Relaxed structures from a DFT study of the Mo-terminated A15 Mo3Al(001) / 8.2 O atoms per nm² / AlMo2-terminated A15 Mo3Al(001) junction

They can include metastable forms and reference structures, such as a clean host or a free molecule. Learned potentials proposed many of the starting structures, and made any amorphous part.

The stack (Al24Mo72O6), relaxed in r2SCAN under constraints:
102
Lattice="6.9949 0 0 -3.4975 10.4924 0 0 0 33" pbc="T T F"
Al 0 0 6.5
Mo 4.372 0.874 6.5
Mo -0.874 2.623 6.5
Al 3.497 3.497 6.5
Mo 0.874 4.372 6.5
Mo 2.623 6.121 6.5
Al 0 6.995 6.5
Mo -2.623 7.869 6.5
Mo -0.874 9.618 6.5
Mo 1.749 1.749 7.737
Mo -1.749 5.246 7.737
Mo 1.749 8.744 7.737
Al 3.497 0 8.973
Mo 6.121 0.874 8.973
Mo 4.372 2.623 8.973
Al 0 3.497 8.973
Mo 2.623 4.372 8.973
Mo 0.874 6.121 8.973
Al 3.497 6.995 8.973
Mo -0.874 7.869 8.973
Mo -2.623 9.618 8.973
Mo 1.728 1.718 10.168
Mo -1.736 5.281 10.192
Mo 1.743 8.731 10.204
Al 3.519 3.493 11.314
Mo -0.865 2.6 11.411
Mo 0.85 4.378 11.406
Al 3.5 10.464 11.44
Mo 4.372 0.845 11.453
Mo 2.635 6.13 11.492
Al 0.008 6.996 11.523
Mo -2.613 7.864 11.5
Mo -0.86 9.596 11.469
Mo 1.82 1.733 12.63
Mo 5.173 5.288 12.687
Mo 1.741 8.761 12.755
Mo 2.582 4.352 13.642
Mo 4.297 2.598 13.74
Mo 6.09 0.814 13.856
Al 0.083 3.333 13.857
Al 3.496 7.093 14.022
Mo -2.633 9.661 13.975
Al -0.009 10.457 13.993
Mo 0.893 6.371 14.126
Mo -0.895 7.922 14.101
O 5.549 4.143 14.324
O 0.968 4.492 14.907
Al 1.81 1.607 15.235
Mo 1.767 8.816 15.329
O -0.033 2.066 15.373
O 3.354 4.915 15.496
Mo -1.751 5.661 15.646
O 4.45 2.602 15.791
O 2.03 2.961 16.426
Mo 6.893 0.224 16.566
Mo -2.688 8.116 16.693
Mo -0.908 9.818 16.68
Mo 4.405 0.863 16.799
Al 0.018 7.26 16.771
Al 3.549 3.754 16.915
Mo 0.761 4.577 16.944
Mo 2.636 6.371 16.87
Mo -0.943 2.896 17.122
Mo 1.722 8.944 18.015
Mo 1.596 1.901 18.132
Mo -1.736 5.534 18.122
Mo -2.668 9.86 19.225
Al 3.46 0.221 19.274
Mo 6.079 1.095 19.304
Mo 2.609 4.634 19.349
Mo 0.84 6.371 19.298
Al 3.468 7.258 19.295
Mo -0.904 8.116 19.278
Mo 4.323 2.875 19.376
Al -0.013 3.753 19.439
Mo 1.718 8.98 20.498
Mo 1.716 1.954 20.55
Mo -1.795 5.506 20.559
Al -0.036 0.222 21.792
Mo 4.332 1.097 21.808
Mo -0.911 2.843 21.825
Al 3.462 3.734 21.831
Mo 0.846 4.615 21.839
Mo 2.585 6.367 21.8
Al -0.031 7.239 21.796
Mo -2.655 8.106 21.795
Mo -0.909 9.849 21.786
Mo 1.713 1.985 23.023
Mo -1.784 5.482 23.023
Mo 1.713 8.98 23.023
Al 3.462 0.236 24.259
Mo 6.085 1.11 24.259
Mo 4.336 2.859 24.259
Al -0.035 3.733 24.259
Mo 2.588 4.608 24.259
Mo 0.839 6.356 24.259
Al 3.462 7.231 24.259
Mo -0.91 8.105 24.259
Mo -2.659 9.854 24.259
Mo 1.713 1.985 25.496
Mo -1.784 5.482 25.496
Mo 1.713 8.98 25.496

The stack (Al24Mo72O6), relaxed in r2SCAN under constraints:
102
Lattice="6.9949 0 0 -3.4975 10.4924 0 0 0 33" pbc="T T F"
Al 0 0 6.5
Mo 4.372 0.874 6.5
Mo -0.874 2.623 6.5
Al 3.497 3.497 6.5
Mo 0.874 4.372 6.5
Mo 2.623 6.121 6.5
Al 0 6.995 6.5
Mo -2.623 7.869 6.5
Mo -0.874 9.618 6.5
Mo 1.749 1.749 7.737
Mo -1.749 5.246 7.737
Mo 1.749 8.744 7.737
Al 3.497 0 8.973
Mo 6.121 0.874 8.973
Mo 4.372 2.623 8.973
Al 0 3.497 8.973
Mo 2.623 4.372 8.973
Mo 0.874 6.121 8.973
Al 3.497 6.995 8.973
Mo -0.874 7.869 8.973
Mo -2.623 9.618 8.973
Mo 1.731 1.723 10.178
Mo -1.734 5.277 10.19
Mo 1.744 8.739 10.203
Al 3.51 3.502 11.339
Mo -0.867 2.608 11.427
Mo 0.853 4.377 11.416
Al 3.495 10.473 11.446
Mo 4.366 0.855 11.464
Mo 2.627 6.132 11.453
Al -0.004 7.013 11.47
Mo 4.37 7.867 11.481
Mo -0.874 9.607 11.471
Mo 1.821 1.741 12.655
Mo 5.18 5.285 12.669
Mo 1.725 8.757 12.767
Mo 2.619 4.406 13.698
Mo 4.318 2.598 13.765
Mo 6.091 0.814 13.86
Al 0.121 3.366 13.916
Mo 0.912 6.282 13.913
Al 3.461 7.085 13.98
Mo -2.645 9.632 13.981
Al -0.02 10.434 13.996
Mo -0.922 7.851 14.073
O 5.579 4.157 14.382
O 1.007 4.535 15.01
Al 1.801 1.557 15.244
O -0.035 2.032 15.406
Mo 1.741 8.795 15.353
Al -1.76 5.557 15.486
O 3.503 4.918 15.598
O 4.477 2.536 15.818
O 2.049 2.89 16.44
Mo 6.901 0.168 16.582
Mo -0.01 7.134 16.681
Mo 4.26 8.004 16.711
Mo -0.957 9.713 16.675
Mo 4.382 0.754 16.791
Al 3.556 3.675 16.94
Mo 2.535 6.317 16.859
Mo 0.769 4.458 17.053
Mo 6.042 2.814 17.159
Mo 1.682 8.873 18.008
Mo 1.603 1.817 18.159
Mo -1.727 5.398 18.163
Mo -2.699 9.751 19.226
Al 3.432 0.116 19.282
Mo 6.061 1.001 19.326
Mo 0.819 6.278 19.318
Al 3.436 7.15 19.294
Mo -0.927 8.014 19.266
Mo 4.294 2.758 19.405
Mo 2.586 4.52 19.376
Al -0.034 3.636 19.499
Mo 1.687 8.878 20.507
Mo 1.704 1.844 20.571
Mo 5.176 5.421 20.566
Al 6.938 0.115 21.807
Mo 4.314 0.992 21.825
Al 3.446 3.634 21.848
Mo 2.577 6.263 21.82
Al -0.048 7.143 21.815
Mo 4.321 8.004 21.805
Mo -0.931 9.753 21.804
Mo 6.061 2.741 21.855
Mo 0.833 4.517 21.863
Mo 1.696 1.882 23.041
Mo 5.194 5.379 23.041
Mo 1.696 8.877 23.041
Al 3.445 0.133 24.278
Mo 6.068 1.008 24.278
Mo 4.319 2.756 24.278
Al -0.052 3.631 24.278
Mo 2.571 4.505 24.278
Mo 0.822 6.254 24.278
Al 3.445 7.128 24.278
Mo -0.927 8.002 24.278
Mo -2.676 9.751 24.278
Mo 1.696 1.882 25.514
Mo 5.194 5.379 25.514
Mo 1.696 8.877 25.514

The stack (Al24Mo72O6), relaxed in r2SCAN under constraints:
102
Lattice="6.9949 0 0 -3.4975 10.4924 0 0 0 33" pbc="T T F"
Al 0 0 6.5
Mo 4.372 0.874 6.5
Mo -0.874 2.623 6.5
Al 3.497 3.497 6.5
Mo 0.874 4.372 6.5
Mo 2.623 6.121 6.5
Al 0 6.995 6.5
Mo -2.623 7.869 6.5
Mo -0.874 9.618 6.5
Mo 1.749 1.749 7.737
Mo -1.749 5.246 7.737
Mo 1.749 8.744 7.737
Al 3.497 0 8.973
Mo 6.121 0.874 8.973
Mo 4.372 2.623 8.973
Al 0 3.497 8.973
Mo 2.623 4.372 8.973
Mo 0.874 6.121 8.973
Al 3.497 6.995 8.973
Mo -0.874 7.869 8.973
Mo -2.623 9.618 8.973
Mo 1.744 1.733 10.171
Mo -1.737 5.273 10.183
Mo 1.744 8.74 10.202
Mo -0.854 2.599 11.437
Al 3.518 3.492 11.364
Mo 0.865 4.366 11.414
Mo 2.626 6.131 11.444
Mo 4.367 0.862 11.474
Al -0.003 7.011 11.458
Mo -2.624 7.87 11.482
Mo -0.876 9.612 11.468
Al 3.493 10.463 11.456
Mo 1.795 1.7 12.66
Mo 5.162 5.321 12.653
Mo 1.744 8.748 12.752
Mo 2.623 4.393 13.705
Mo 4.292 2.61 13.841
Mo 6.155 0.854 13.895
Al 0.105 3.483 13.885
Mo 0.928 6.309 13.892
Al 3.464 7.079 13.989
Mo -2.653 9.603 14.034
Al 0.036 10.411 13.975
Mo -0.919 7.848 14.062
O 5.544 4.214 14.354
O 1.009 4.612 15.018
Mo 1.775 1.522 15.095
O -0.106 2.287 15.274
Mo 1.777 8.834 15.348
Al -1.743 5.583 15.498
O 3.514 4.962 15.598
O 4.505 2.625 15.883
O 2.051 2.983 16.481
Mo 4.405 0.728 16.599
Mo -0.906 9.706 16.65
Al -0.002 0.073 16.726
Mo 0.024 7.178 16.668
Mo 4.295 7.993 16.745
Mo 2.551 6.33 16.87
Al 3.584 3.73 16.967
Mo 0.765 4.518 17.063
Mo -0.892 2.796 17.151
Mo 1.731 8.905 18.011
Mo 1.658 1.843 18.118
Mo -1.692 5.43 18.167
Al 3.485 0.155 19.23
Mo 6.115 1.019 19.298
Mo 0.857 6.311 19.319
Al 3.473 7.17 19.306
Mo -0.888 8.035 19.28
Mo -2.638 9.765 19.261
Mo 4.344 2.778 19.405
Mo 2.619 4.538 19.383
Al 0.007 3.655 19.497
Mo 1.714 8.905 20.509
Mo 1.749 1.861 20.555
Mo -1.779 5.438 20.57
Al -0.021 0.143 21.798
Mo 4.355 1.008 21.812
Mo -0.895 2.761 21.847
Al 3.483 3.65 21.846
Mo 2.617 6.283 21.82
Al -0.011 7.163 21.816
Mo -2.638 8.032 21.804
Mo -0.896 9.781 21.791
Mo 0.87 4.536 21.859
Mo 1.735 1.902 23.035
Mo -1.762 5.399 23.035
Mo 1.735 8.897 23.035
Al 3.484 0.153 24.272
Mo 6.107 1.028 24.272
Mo 4.358 2.776 24.272
Al -0.014 3.651 24.272
Mo 2.609 4.525 24.272
Mo 0.861 6.274 24.272
Al 3.484 7.148 24.272
Mo -0.888 8.022 24.272
Mo -2.637 9.771 24.272
Mo 1.735 1.902 25.508
Mo -1.762 5.399 25.508
Mo 1.735 8.897 25.508

The stack (Al24Mo72O6), relaxed in r2SCAN under constraints:
102
Lattice="6.9949 0 0 -3.4975 10.4924 0 0 0 33" pbc="T T F"
Al 0 0 6.5
Mo 4.372 0.874 6.5
Mo -0.874 2.623 6.5
Al 3.497 3.497 6.5
Mo 0.874 4.372 6.5
Mo 2.623 6.121 6.5
Al 0 6.995 6.5
Mo -2.623 7.869 6.5
Mo -0.874 9.618 6.5
Mo 1.749 1.749 7.737
Mo -1.749 5.246 7.737
Mo 1.749 8.744 7.737
Al 3.497 0 8.973
Mo 6.121 0.874 8.973
Mo 4.372 2.623 8.973
Al 0 3.497 8.973
Mo 2.623 4.372 8.973
Mo 0.874 6.121 8.973
Al 3.497 6.995 8.973
Mo -0.874 7.869 8.973
Mo -2.623 9.618 8.973
Mo 1.741 1.728 10.155
Mo -1.737 5.279 10.184
Mo 1.742 8.73 10.203
Al 3.526 3.48 11.335
Mo -0.854 2.592 11.418
Mo 0.867 4.368 11.402
Al 3.496 10.454 11.441
Mo 4.372 0.851 11.467
Mo 2.635 6.133 11.487
Al 0.009 6.996 11.517
Mo -2.61 7.868 11.5
Mo -0.865 9.603 11.464
Mo 1.789 1.691 12.631
Mo 5.146 5.319 12.672
Mo 1.76 8.755 12.748
Mo 2.591 4.342 13.645
Mo 4.272 2.612 13.815
Al 0.065 3.442 13.822
Mo 6.151 0.859 13.872
Al 3.494 7.091 14.032
Mo -2.645 9.64 14.016
Al 0.048 10.434 13.974
Mo 0.907 6.408 14.116
Mo -0.896 7.922 14.099
O 5.518 4.193 14.306
O 0.973 4.559 14.901
Mo 1.78 1.573 15.068
O -0.126 2.28 15.26
Mo 1.805 8.871 15.35
O 3.368 4.958 15.497
Mo -1.733 5.69 15.655
O 4.474 2.687 15.858
O 2.022 3.054 16.449
Mo 4.412 0.816 16.59
Mo -0.906 9.818 16.642
Al -0.003 0.159 16.704
Mo -2.647 8.101 16.721
Al 0.054 7.31 16.762
Al 3.562 3.803 16.938
Mo 0.768 4.639 16.941
Mo 2.655 6.382 16.879
Mo -0.912 2.907 17.118
Mo 1.761 8.991 17.999
Mo 1.634 1.937 18.09
Mo -1.704 5.564 18.12
Al 3.503 0.263 19.205
Mo -2.616 9.881 19.244
Mo 6.128 1.118 19.264
Mo 2.641 4.66 19.346
Mo 0.873 6.407 19.29
Al 3.495 7.293 19.296
Mo -0.869 8.143 19.279
Mo 4.362 2.897 19.367
Al 0.026 3.781 19.432
Mo 1.756 1.977 20.528
Mo 1.738 9.017 20.493
Mo -1.763 5.533 20.552
Al -0.006 0.255 21.774
Mo 4.367 1.116 21.788
Mo -0.879 2.867 21.807
Al 3.494 3.757 21.82
Mo 0.878 4.642 21.826
Mo 2.619 6.394 21.791
Al 0 7.267 21.79
Mo -2.625 8.139 21.786
Mo -0.88 9.883 21.762
Mo 1.746 2.011 23.009
Mo -1.752 5.508 23.009
Mo 1.746 9.006 23.009
Al 3.495 0.262 24.245
Mo 6.118 1.136 24.245
Mo 4.369 2.885 24.245
Al -0.003 3.759 24.245
Mo 2.62 4.634 24.245
Mo 0.871 6.383 24.245
Al 3.495 7.257 24.245
Mo -0.877 8.131 24.245
Mo -2.626 9.88 24.245
Mo 1.746 2.011 25.482
Mo -1.752 5.508 25.482
Mo 1.746 9.006 25.482

The stack (Al24Mo72O6), relaxed in r2SCAN under constraints:
102
Lattice="6.9949 0 0 -3.4975 10.4924 0 0 0 33" pbc="T T F"
Al 0 0 6.5
Mo 4.372 0.874 6.5
Mo -0.874 2.623 6.5
Al 3.497 3.497 6.5
Mo 0.874 4.372 6.5
Mo 2.623 6.121 6.5
Al 0 6.995 6.5
Mo -2.623 7.869 6.5
Mo -0.874 9.618 6.5
Mo 1.749 1.749 7.737
Mo -1.749 5.246 7.737
Mo 1.749 8.744 7.737
Al 3.497 0 8.973
Mo 6.121 0.874 8.973
Mo 4.372 2.623 8.973
Al 0 3.497 8.973
Mo 2.623 4.372 8.973
Mo 0.874 6.121 8.973
Al 3.497 6.995 8.973
Mo -0.874 7.869 8.973
Mo -2.623 9.618 8.973
Mo 1.729 1.718 10.204
Mo -1.723 5.277 10.153
Mo 1.754 8.756 10.203
Al 3.476 3.495 11.315
Mo 4.365 0.832 11.448
Mo 6.127 2.598 11.424
Mo 2.627 6.157 11.437
Al 0.008 7.024 11.449
Mo 0.874 4.38 11.471
Mo -2.627 7.892 11.488
Mo -0.887 9.612 11.486
Al 3.486 10.483 11.514
Mo 5.113 5.359 12.577
Mo 1.781 1.698 12.724
Mo 1.78 8.727 12.757
Mo 4.194 2.413 13.636
Mo 2.726 4.457 13.741
Al -0.055 3.693 13.867
Mo 0.954 6.21 13.877
Mo 6.109 0.833 14.021
Al 3.532 7.087 14.039
Mo -0.861 7.87 13.99
Al 0.016 10.352 14.04
Mo -2.614 9.626 14.095
O 5.089 4.166 14.235
O -0.092 2.439 15.119
Mo 1.816 8.732 15.342
Mo 1.803 1.624 15.414
O 0.134 5.021 15.428
Al -1.685 5.488 15.431
O 3.828 2.102 15.624
O 2.575 4.269 15.806
O 5.098 4.059 16.556
Mo 2.688 6.181 16.646
Mo 0.22 6.898 16.589
Mo -2.496 7.748 16.688
Mo -0.72 9.496 16.729
Al -3.357 10.316 16.748
Mo 4.543 0.663 16.936
Al 3.566 3.288 17.009
Mo -0.619 2.471 17.114
Mo 1.044 4.207 17.218
Mo 1.886 8.612 18.028
Mo 1.868 1.502 18.133
Mo -1.475 5.142 18.214
Mo -0.718 7.691 19.248
Mo 6.277 0.671 19.343
Mo 1.027 5.959 19.331
Al 3.636 6.826 19.262
Mo -2.482 9.426 19.286
Al 0.146 10.284 19.339
Mo 4.5 2.412 19.429
Mo 2.785 4.176 19.438
Al 0.14 3.291 19.521
Mo 1.904 8.556 20.528
Mo 1.91 1.535 20.584
Mo -1.608 5.104 20.609
Mo 4.525 0.676 21.843
Mo 2.78 5.958 21.848
Al 0.155 6.832 21.829
Mo -2.475 7.69 21.818
Mo -0.728 9.432 21.832
Al -3.347 10.297 21.833
Mo -0.729 2.429 21.891
Al 3.646 3.313 21.886
Mo 1.032 4.21 21.875
Mo 1.9 1.568 23.064
Mo -1.597 5.065 23.064
Mo 1.9 8.563 23.064
Mo 6.272 0.694 24.301
Mo 4.523 2.442 24.301
Al 0.151 3.317 24.301
Mo 2.774 4.191 24.301
Mo 1.026 5.94 24.301
Al 3.649 6.814 24.301
Mo -0.723 7.689 24.301
Mo -2.472 9.437 24.301
Al 0.151 10.312 24.301
Mo 1.9 1.568 25.537
Mo -1.597 5.065 25.537
Mo 1.9 8.563 25.537

The stack (Al24Mo72O6), relaxed in r2SCAN under constraints:
102
Lattice="6.9949 0 0 -3.4975 10.4924 0 0 0 33" pbc="T T F"
Al 0 0 6.5
Mo 4.372 0.874 6.5
Mo -0.874 2.623 6.5
Al 3.497 3.497 6.5
Mo 0.874 4.372 6.5
Mo 2.623 6.121 6.5
Al 0 6.995 6.5
Mo -2.623 7.869 6.5
Mo -0.874 9.618 6.5
Mo 1.749 1.749 7.737
Mo -1.749 5.246 7.737
Mo 1.749 8.744 7.737
Al 3.497 0 8.973
Mo 6.121 0.874 8.973
Mo 4.372 2.623 8.973
Al 0 3.497 8.973
Mo 2.623 4.372 8.973
Mo 0.874 6.121 8.973
Al 3.497 6.995 8.973
Mo -0.874 7.869 8.973
Mo -2.623 9.618 8.973
Mo 1.737 1.719 10.204
Mo -1.75 5.258 10.154
Mo 1.746 8.758 10.207
Mo 6.122 2.57 11.398
Al 3.48 3.453 11.407
Mo 0.867 4.37 11.415
Mo 2.637 6.154 11.387
Al 0.007 7.019 11.422
Mo 4.36 0.844 11.495
Mo -2.617 7.878 11.465
Mo -0.874 9.61 11.491
Al 3.49 10.458 11.489
Mo 5.188 5.304 12.555
Mo 1.748 1.654 12.729
Mo 1.754 8.743 12.782
Mo 2.545 4.48 13.667
Al 0.039 3.407 13.824
Mo 0.881 6.201 13.787
Mo 4.35 2.442 13.872
Mo 6.109 0.791 13.997
Al 3.496 7.123 13.962
Mo -0.894 7.917 13.984
Mo -2.592 9.618 14.095
Al 0.027 10.416 14.094
O 5.435 4.154 14.227
O 3.479 5.707 15.119
Mo 1.813 1.636 15.342
O 3.033 3.285 15.254
Al -1.722 5.55 15.373
Mo 1.779 8.77 15.385
O 0.098 5.475 15.541
O 0.509 3.177 15.565
O 5.063 4.212 16.562
Mo 0.147 7.114 16.687
Mo -0.855 9.654 16.713
Al -3.45 10.459 16.687
Mo 4.463 0.803 16.798
Mo -2.542 7.934 16.83
Mo -0.827 2.486 16.986
Al 3.51 3.418 17
Mo 2.662 6.25 16.996
Mo 0.998 4.491 17.086
Mo 1.829 8.784 18.05
Mo 1.801 1.681 18.09
Mo -1.541 5.359 18.217
Al 3.581 0.011 19.301
Mo 6.206 0.879 19.318
Mo -0.778 7.905 19.329
Mo -2.551 9.636 19.287
Mo 4.45 2.617 19.413
Al 0.103 3.494 19.398
Mo 2.72 4.401 19.409
Mo 0.959 6.181 19.44
Al 3.59 7.042 19.372
Mo 1.824 8.778 20.543
Mo 1.838 1.746 20.551
Mo -1.652 5.289 20.608
Al 0.078 0.02 21.826
Mo 4.45 0.888 21.837
Mo -0.795 2.634 21.846
Mo -2.543 7.906 21.843
Mo -0.798 9.653 21.828
Al 3.574 3.514 21.872
Mo 0.96 4.398 21.851
Mo 2.713 6.149 21.856
Al 0.083 7.038 21.87
Mo 1.833 1.77 23.061
Mo -1.665 5.268 23.061
Mo 1.833 8.765 23.061
Al 3.582 0.022 24.298
Mo 6.205 0.896 24.298
Mo 4.456 2.645 24.298
Al 0.084 3.519 24.298
Mo 2.707 4.393 24.298
Mo 0.958 6.142 24.298
Al 3.582 7.016 24.298
Mo -0.79 7.891 24.298
Mo -2.539 9.64 24.298
Mo 1.833 1.77 25.534
Mo -1.665 5.268 25.534
Mo 1.833 8.765 25.534

The stack (Al24Mo72O6), relaxed in r2SCAN under constraints:
102
Lattice="6.9949 0 0 -3.4975 10.4924 0 0 0 33" pbc="T T F"
Al 0 0 6.5
Mo 4.372 0.874 6.5
Mo -0.874 2.623 6.5
Al 3.497 3.497 6.5
Mo 0.874 4.372 6.5
Mo 2.623 6.121 6.5
Al 0 6.995 6.5
Mo -2.623 7.869 6.5
Mo -0.874 9.618 6.5
Mo 1.749 1.749 7.737
Mo -1.749 5.246 7.737
Mo 1.749 8.744 7.737
Al 3.497 0 8.973
Mo 6.121 0.874 8.973
Mo 4.372 2.623 8.973
Al 0 3.497 8.973
Mo 2.623 4.372 8.973
Mo 0.874 6.121 8.973
Al 3.497 6.995 8.973
Mo -0.874 7.869 8.973
Mo -2.623 9.618 8.973
Mo 1.765 1.763 10.209
Mo 5.229 5.229 10.198
Mo 1.749 8.747 10.201
Al -0.004 0.034 11.403
Mo 2.602 6.106 11.432
Al 0.001 6.97 11.363
Mo -2.617 7.859 11.407
Mo -0.88 9.655 11.437
Mo 4.388 0.888 11.473
Mo -0.865 2.643 11.471
Al 3.499 3.497 11.488
Mo 0.872 4.341 11.452
Mo -1.715 5.167 12.726
Mo 1.721 8.767 12.691
Mo 1.746 1.815 12.754
Mo -0.891 7.793 13.689
Mo 0.807 6.012 13.816
Al 3.532 6.783 13.812
Mo -2.596 9.668 13.757
Al 3.464 0.21 13.934
Mo 6.243 1.002 13.932
Mo 4.43 2.665 14.054
Al 0.015 3.523 14.089
Mo 2.624 4.339 14.05
O 2.94 8.345 14.392
O 0.458 9.103 14.547
Mo -1.726 5.306 15.35
Mo 1.813 1.846 15.353
O 1.269 6.924 15.651
O -1.212 7.337 15.676
Al 1.765 8.68 15.692
O 2.251 10.422 15.678
O -2.342 9.475 15.814
Mo -0.801 2.74 16.701
Mo 3.553 3.579 16.656
Mo 0.885 4.389 16.725
Al 0.096 0.097 16.875
Mo 4.383 1.015 16.871
Mo 2.731 6.119 16.928
Al 0.029 7.045 16.992
Mo -2.618 7.854 17.102
Mo -0.788 9.794 17.079
Mo 1.791 1.847 18.005
Mo -1.704 5.233 18.063
Mo 1.771 8.853 18.243
Mo 6.173 0.948 19.307
Mo 4.405 2.694 19.279
Al 0.046 3.545 19.29
Mo 2.658 4.415 19.314
Mo 0.895 6.153 19.347
Al 3.534 0.104 19.428
Al 3.525 7.016 19.433
Mo -0.849 7.918 19.394
Mo -2.579 9.691 19.364
Mo 1.779 1.844 20.524
Mo -1.7 5.265 20.54
Mo 1.77 8.792 20.605
Al 0.045 0.067 21.829
Mo 4.425 0.937 21.846
Mo -0.828 2.682 21.826
Al 3.536 3.548 21.827
Mo 0.905 4.423 21.827
Al 0.027 7.037 21.845
Mo 2.648 6.166 21.852
Mo -2.588 7.925 21.858
Mo -0.833 9.675 21.858
Mo 1.786 1.803 23.052
Mo -1.711 5.3 23.052
Mo 1.786 8.798 23.052
Al 3.535 0.054 24.289
Mo 6.158 0.929 24.289
Mo 4.409 2.677 24.289
Al 0.037 3.552 24.289
Mo 2.66 4.426 24.289
Mo 0.912 6.175 24.289
Al 3.535 7.049 24.289
Mo -0.837 7.924 24.289
Mo -2.586 9.672 24.289
Mo 1.786 1.803 25.525
Mo -1.711 5.3 25.525
Mo 1.786 8.798 25.525

The stack (Al24Mo72O6), relaxed in r2SCAN under constraints:
102
Lattice="6.9949 0 0 -3.4975 10.4924 0 0 0 33" pbc="T T F"
Al 0 0 6.5
Mo 4.372 0.874 6.5
Mo -0.874 2.623 6.5
Al 3.497 3.497 6.5
Mo 0.874 4.372 6.5
Mo 2.623 6.121 6.5
Al 0 6.995 6.5
Mo -2.623 7.869 6.5
Mo -0.874 9.618 6.5
Mo 1.749 1.749 7.737
Mo -1.749 5.246 7.737
Mo 1.749 8.744 7.737
Al 3.497 0 8.973
Mo 6.121 0.874 8.973
Mo 4.372 2.623 8.973
Al 0 3.497 8.973
Mo 2.623 4.372 8.973
Mo 0.874 6.121 8.973
Al 3.497 6.995 8.973
Mo -0.874 7.869 8.973
Mo -2.623 9.618 8.973
Mo 1.749 1.745 10.17
Mo -1.737 5.27 10.2
Mo 1.744 8.738 10.212
Mo 4.384 0.868 11.39
Mo -0.864 2.618 11.448
Al 3.506 3.523 11.383
Mo 0.87 4.395 11.433
Mo -0.885 9.584 11.424
Al 3.507 10.456 11.413
Mo 2.627 6.138 11.477
Al 0.014 7.004 11.491
Mo 4.369 7.842 11.475
Mo 1.753 1.754 12.619
Mo -1.74 5.277 12.74
Mo 1.75 8.751 12.791
Mo 4.449 2.636 13.749
Al 3.447 0.016 13.761
Mo 6.149 0.862 13.789
Mo 2.593 4.537 13.755
Al 0.032 3.585 13.938
Mo -2.651 9.499 13.911
Mo 0.849 6.15 14.041
Mo -0.96 7.824 14.008
Al 3.442 7.023 14.122
Al 1.741 1.816 15.095
O 3.711 3.772 15.268
Mo 5.137 5.272 15.322
O 0.625 0.49 15.415
O 5.232 1.741 15.448
Mo 1.609 8.778 15.359
O 0.53 3.006 15.631
O 0.128 10.268 15.553
O 2.721 1.95 16.547
Mo -0.113 6.966 16.706
Mo 4.235 7.811 16.789
Mo 2.505 6.15 16.853
Al 3.422 10.336 16.939
Al 3.428 3.552 17.04
Mo 0.727 4.573 16.962
Mo -0.933 9.34 17.014
Mo 4.398 0.816 17.117
Mo 6.064 2.635 17.116
Mo 5.203 5.239 18.108
Mo 1.685 8.67 18.128
Mo 1.62 1.638 18.291
Mo 6.066 0.831 19.423
Mo 2.564 4.354 19.418
Mo 0.807 6.111 19.405
Al 3.44 6.954 19.373
Mo -0.933 7.81 19.395
Mo -2.684 9.569 19.409
Mo 4.311 2.598 19.486
Al -0.053 3.495 19.468
Al -0.059 10.424 19.459
Mo 5.175 5.22 20.605
Mo 1.692 8.688 20.614
Mo 1.69 1.717 20.664
Mo 4.317 0.833 21.917
Mo 6.067 2.583 21.917
Al 3.443 3.475 21.932
Mo 0.82 4.344 21.909
Mo 2.567 6.09 21.899
Al -0.066 6.96 21.909
Mo 4.3 7.83 21.9
Mo -0.944 9.579 21.898
Al 3.432 10.446 21.912
Mo 1.69 1.711 23.124
Mo 5.187 5.208 23.124
Mo 1.69 8.706 23.124
Mo 6.061 0.837 24.361
Mo 4.313 2.585 24.361
Al -0.059 3.46 24.361
Mo 2.564 4.334 24.361
Mo 0.815 6.083 24.361
Al 3.438 6.957 24.361
Mo -0.933 7.832 24.361
Mo -2.682 9.58 24.361
Al -0.059 10.455 24.361
Mo 1.69 1.711 25.597
Mo 5.187 5.208 25.597
Mo 1.69 8.706 25.597
